Relaxed structures: CaMg5As4

In CaMg5As4, every As atom was replaced by P, Sb or Bi. Each began in the structure of CaMg5As4, and the atoms and the lattice relaxed within its symmetry.

CaMg5As4 (P-3m1), relaxed in MS1 (VASP):
{"group": "P-3m1", "cell": {"a": 4.322, "c": 13.905}, "sites": [["As", "2d", "1/3", "2/3", 0.388], ["As", "2d", "1/3", "2/3", 0.869], ["Ca", "1a", 0, 0, 0], ["Mg", "1b", 0, 0, 0.5], ["Mg", "2d", "1/3", "2/3", 0.1905], ["Mg", "2d", "1/3", "2/3", 0.6716]]}

CaMg5P4 (P-3m1), relaxed in MS1 (VASP):
{"group": "P-3m1", "cell": {"a": 4.194, "c": 13.535}, "sites": [["Ca", "1a", 0, 0, 0], ["Mg", "1b", 0, 0, 0.5], ["Mg", "2d", "1/3", "2/3", 0.1903], ["Mg", "2d", "1/3", "2/3", 0.67], ["P", "2d", "1/3", "2/3", 0.3865], ["P", "2d", "1/3", "2/3", 0.8668]]}

CaMg5Sb4 (P-3m1), relaxed in LDA (ABINIT):
{"group": "P-3m1", "cell": {"a": 4.542, "c": 14.478}, "sites": [["Ca", "1a", 0, 0, 0], ["Mg", "1b", 0, 0, 0.5], ["Mg", "2d", "1/3", "2/3", 0.1895], ["Mg", "2d", "1/3", "2/3", 0.6781], ["Sb", "2d", "1/3", "2/3", 0.3899], ["Sb", "2d", "1/3", "2/3", 0.877]]}

CaMg5Sb4 (P-3m1), relaxed in MS1 (VASP):
{"group": "P-3m1", "cell": {"a": 4.633, "c": 14.859}, "sites": [["Ca", "1a", 0, 0, 0], ["Mg", "1b", 0, 0, 0.5], ["Mg", "2d", "1/3", "2/3", 0.1919], ["Mg", "2d", "1/3", "2/3", 0.6757], ["Sb", "2d", "1/3", "2/3", 0.3903], ["Sb", "2d", "1/3", "2/3", 0.8724]]}

CaMg5Bi4 (P-3m1), relaxed in LDA (ABINIT):
{"group": "P-3m1", "cell": {"a": 4.643, "c": 14.756}, "sites": [["Bi", "2d", "1/3", "2/3", 0.3923], ["Bi", "2d", "1/3", "2/3", 0.8795], ["Ca", "1a", 0, 0, 0], ["Mg", "1b", 0, 0, 0.5], ["Mg", "2d", "1/3", "2/3", 0.1907], ["Mg", "2d", "1/3", "2/3", 0.6803]]}

CaMg5Bi4 (P-3m1), relaxed in MS1 (VASP):
{"group": "P-3m1", "cell": {"a": 4.728, "c": 15.071}, "sites": [["Bi", "2d", "1/3", "2/3", 0.3937], ["Bi", "2d", "1/3", "2/3", 0.8756], ["Ca", "1a", 0, 0, 0], ["Mg", "1b", 0, 0, 0.5], ["Mg", "2d", "1/3", "2/3", 0.1931], ["Mg", "2d", "1/3", "2/3", 0.6778]]}

CaMg5Sb4 (P-3m1), held on the lattice of CaMg5As4, relaxed in LDA (ABINIT):
{"group": "P-3m1", "cell": {"a": 4.25, "c": 13.56}, "sites": [["Ca", "1a", 0, 0, 0], ["Mg", "1b", 0, 0, 0.5], ["Mg", "2d", "1/3", "2/3", 0.1909], ["Mg", "2d", "1/3", "2/3", 0.6802], ["Sb", "2d", "1/3", "2/3", 0.3941], ["Sb", "2d", "1/3", "2/3", 0.8816]]}

CaMg5Sb4 (P-3m1), held on the lattice of CaMg5As4, relaxed in MS1 (VASP):
{"group": "P-3m1", "cell": {"a": 4.322, "c": 13.907}, "sites": [["Ca", "1a", 0, 0, 0], ["Mg", "1b", 0, 0, 0.5], ["Mg", "2d", "1/3", "2/3", 0.1933], ["Mg", "2d", "1/3", "2/3", 0.6783], ["Sb", "2d", "1/3", "2/3", 0.395], ["Sb", "2d", "1/3", "2/3", 0.878]]}
